Relaxed structures: P2/c InNbO4(010) on R-3c IrF3(01-12)

1 cell of InNbO4(010) on 1 of IrF3(01-12), with [100] along [2-1-10]; the film is strained by +4.1% and +0.6% in the plane and −1.9% along its normal. The learned potential PET-MAD placed the film on the substrate, for up to three pairs of terminations. DFT then relaxed up to 6 Å on each side of the interface, with the rest of the substrate held and the rest of the film rigid, and the same atoms of each slab alone.

The interface (36 F, 8 In, 12 Ir, 8 Nb and 32 O atoms), relaxed in r2SCAN+rVV10:
96
Lattice="4.8882 0 0 0 5.3411 0 0 0 57.6" pbc="T T F"
F 3.962 2.572 7.13
F 0.706 0.537 8.12
F 1.525 3.2 8.142
Ir 4.795 2.254 8.819
Ir 2.336 4.909 8.816
F 3.151 1.306 9.448
F 4.015 3.982 9.452
F 0.826 1.972 10.633
F 1.572 4.66 10.632
F 4.098 0.012 11.792
F 3.241 2.683 11.796
Ir 0 1.739 12.439
Ir 2.449 4.412 12.434
F 1.655 0.795 13.081
F 0.789 3.466 13.081
F 4.023 1.518 14.242
F 3.309 4.189 14.242
F 1.655 2.24 15.403
F 0.789 4.911 15.403
Ir 0 1.301 16.039
Ir 2.444 3.972 16.039
F 3.234 0.362 16.675
F 4.099 3.032 16.675
F 0.865 1.084 17.836
F 1.579 3.755 17.836
F 3.234 1.807 18.997
F 4.099 4.477 18.997
Ir 0 0.867 19.633
Ir 2.444 3.538 19.633
F 0.789 2.599 20.269
F 1.655 5.269 20.269
F 4.023 0.651 21.43
F 3.309 3.321 21.43
F 1.655 1.373 22.591
F 0.789 4.044 22.591
Ir 0.003 0.429 23.232
Ir 2.444 3.099 23.23
F 4.101 2.162 23.867
F 3.228 4.838 23.858
F 0.887 0.188 25.02
F 1.615 2.819 25.044
F 4.216 3.705 26.08
F 3.378 0.957 26.232
Ir 2.654 2.726 26.77
Ir 0.116 0.008 26.896
F 1.897 4.51 27.275
F 1.088 1.664 27.575
F 3.773 2.715 28.414
O 4.331 5.304 28.856
O 1.674 3.487 29.523
In 0.505 1.627 29.786
Nb 3.101 4.336 30.174
O 2.163 0.722 30.628
O 4.192 2.861 30.887
O 4.259 0.161 31.754
O 2.119 3.392 32.014
Nb 3.075 1.731 32.356
In 0.589 4.355 33.1
O 1.824 0.85 33.436
O 4.37 2.479 33.511
O 1.815 3.536 34.822
O 4.354 5.153 34.825
In 0.641 1.674 35.15
Nb 3.083 4.344 35.966
O 2.05 0.67 36.373
O 4.12 2.679 36.37
O 4.119 0.01 37.575
O 2.047 3.34 37.575
Nb 3.083 1.674 37.98
In 0.639 4.345 38.798
O 1.815 0.866 39.124
O 4.355 2.481 39.124
O 1.815 3.536 40.495
O 4.354 5.153 40.499
In 0.641 1.674 40.823
Nb 3.083 4.344 41.639
O 2.05 0.67 42.046
O 4.12 2.679 42.043
O 4.119 0.01 43.248
O 2.047 3.34 43.248
Nb 3.083 1.674 43.654
In 0.639 4.345 44.471
O 1.815 0.866 44.798
O 4.355 2.481 44.797
O 1.813 3.532 46.146
O 4.356 5.157 46.15
In 0.64 1.675 46.509
Nb 3.084 4.342 47.265
O 2.037 0.636 47.716
O 4.133 2.719 47.713
O 4.133 0.067 48.895
O 2.026 3.276 48.892
Nb 3.071 1.667 49.423
In 0.631 4.334 49.911
O 1.896 0.653 50.462
O 4.251 2.683 50.461

The strained slab of P2/c InNbO4(010) alone (8 In, 8 Nb and 32 O atoms), relaxed in r2SCAN+rVV10:
48
Lattice="4.8882 0 0 0 5.3411 0 0 0 34.56" pbc="T T F"
O 4.258 0.003 6.629
O 1.911 3.322 6.63
In 0.641 1.661 7.167
Nb 3.084 4.333 7.676
O 2.024 0.596 8.206
O 4.149 2.733 8.205
O 4.138 0.037 9.371
O 2.039 3.296 9.371
Nb 3.089 1.665 9.814
In 0.644 4.336 10.583
O 1.819 0.853 10.94
O 4.358 2.477 10.939
O 1.82 3.528 12.291
O 4.358 5.144 12.295
In 0.645 1.665 12.62
Nb 3.087 4.335 13.436
O 2.054 0.662 13.842
O 4.124 2.671 13.839
O 4.124 0.001 15.044
O 2.051 3.331 15.044
Nb 3.087 1.666 15.45
In 0.643 4.336 16.267
O 1.82 0.858 16.594
O 4.359 2.473 16.593
O 1.82 3.528 17.965
O 4.358 5.144 17.968
In 0.645 1.665 18.293
Nb 3.087 4.335 19.109
O 2.054 0.662 19.516
O 4.124 2.671 19.513
O 4.124 0.001 20.718
O 2.051 3.331 20.718
Nb 3.087 1.666 21.123
In 0.643 4.336 21.941
O 1.82 0.858 22.267
O 4.359 2.473 22.267
O 1.817 3.524 23.616
O 4.361 5.148 23.619
In 0.645 1.666 23.979
Nb 3.089 4.334 24.734
O 2.041 0.627 25.185
O 4.138 2.71 25.183
O 4.137 0.059 26.365
O 2.03 3.268 26.361
Nb 3.076 1.658 26.892
In 0.636 4.326 27.38
O 1.901 0.645 27.932
O 4.255 2.674 27.93
